Relaxed structures: InAs0.875P0.125/In0.625Al0.375As0.25P0.75 on InAs0.25P0.75(001)

Each layer is strained to the substrate's lattice, and an alloy is one quasirandom cell.

Bulk In0.625Al0.375As0.25P0.75, strained in its (001) plane (6 Al, 4 As, 10 In and 12 P atoms), relaxed in r2SCAN+rVV10:
32
Lattice="8.3934 0 0 0 8.3934 0 0 0 11.1719" pbc="T T T"
In 4.237 0.046 0.581
In 8.356 0.044 0.611
In 4.204 4.162 0.628
Al 8.385 4.17 0.646
P 1.996 4.186 1.977
P 6.397 4.185 1.979
As 2.114 0.003 2.099
P 6.281 0.006 2.097
In 6.287 2.14 3.49
In 2.104 2.175 3.537
In 6.288 6.247 3.504
In 2.103 6.211 3.554
P 4.21 2.223 4.959
P 4.212 6.167 5.016
As 8.376 2.105 5.062
As 8.375 6.281 5.125
In 4.236 0.028 6.313
Al 4.208 4.16 6.338
Al 8.346 0.032 6.391
Al 8.384 4.157 6.416
P 2.112 4.092 7.611
P 6.283 4.091 7.616
As 2.003 0.098 7.736
P 6.389 0.102 7.741
Al 6.322 2.145 9.024
In 6.328 6.249 9.023
Al 2.077 2.18 9.062
In 2.068 6.215 9.065
P 4.211 2.122 10.241
P 8.383 2.234 10.359
P 4.211 6.286 10.414
P 8.38 6.179 10.535

A superlattice of the two layers (7 Al, 28 As, 41 In and 20 P atoms), relaxed in r2SCAN:
96
Lattice="8.3934 0 0 0 8.3934 0 0 0 35.3666" pbc="T T T"
In 4.2 8.381 0.749
In 4.253 4.204 0.847
In 8.338 4.204 0.947
In 0.002 8.385 0.885
As 2.125 4.199 2.379
P 6.268 4.2 2.409
As 2.138 8.39 2.367
As 6.26 8.39 2.37
In 2.11 2.096 3.923
In 6.282 2.13 3.892
In 2.115 6.296 3.923
In 6.277 6.264 3.892
As 8.385 6.292 5.44
As 4.205 2.102 5.47
As 8.385 2.1 5.456
As 4.205 6.291 5.472
In 4.201 0 7.011
In 0 4.207 7.011
In 4.196 4.196 7.017
In 8.388 8.382 7.006
As 2.102 4.209 8.565
As 6.291 4.209 8.565
As 2.101 8.381 8.561
As 6.292 8.381 8.561
In 2.102 2.1 10.095
In 6.29 2.095 10.089
In 2.145 6.293 10.141
In 6.249 6.297 10.133
As 8.389 2.103 11.63
As 8.389 6.29 11.63
As 4.2 2.095 11.65
P 4.202 6.297 11.651
In 8.39 0 13.163
In 4.231 4.237 13.156
In 8.357 4.197 13.183
In 4.198 8.352 13.165
As 2.101 4.201 14.677
P 6.29 4.201 14.656
As 2.086 8.389 14.717
As 6.305 8.389 14.72
In 2.075 2.115 16.245
In 6.312 2.17 16.188
In 6.325 6.224 16.191
In 2.062 6.278 16.249
As 4.212 2.111 17.728
As 4.213 6.282 17.707
As 8.372 2.211 17.82
As 8.372 6.184 17.823
In 4.253 8.383 19.232
In 8.338 8.391 19.25
In 4.189 4.207 19.268
Al 8.389 4.202 19.275
P 1.987 4.213 20.612
P 6.396 4.212 20.597
As 2.111 8.373 20.719
P 6.283 8.376 20.749
In 6.289 2.149 22.091
In 2.101 2.171 22.132
In 2.097 6.216 22.2
In 6.293 6.24 22.154
P 4.209 2.226 23.552
P 4.21 6.168 23.642
As 8.377 2.107 23.658
As 8.375 6.281 23.758
In 4.234 0.037 24.913
Al 4.207 4.156 24.936
Al 8.344 0.039 24.991
Al 8.385 4.151 25.016
P 2.111 4.089 26.196
P 6.284 4.088 26.2
As 2.001 0.1 26.327
P 6.39 0.104 26.33
Al 6.324 2.147 27.597
Al 2.076 2.185 27.637
In 2.067 6.211 27.64
In 6.332 6.246 27.602
P 4.211 2.125 28.792
P 8.384 2.242 28.92
P 4.211 6.285 28.979
P 8.382 6.172 29.111
In 4.231 0.057 30.294
In 8.364 0.055 30.326
In 4.211 4.155 30.349
Al 8.383 4.161 30.391
P 2.013 4.168 31.697
P 6.386 4.169 31.716
As 2.115 0.022 31.812
P 6.283 0.024 31.782
In 6.274 2.116 33.226
In 2.121 6.213 33.227
In 6.277 6.274 33.174
In 2.124 2.176 33.279
P 4.217 2.134 34.721
P 4.217 6.255 34.683
As 8.377 6.273 34.73
As 8.378 2.119 34.764
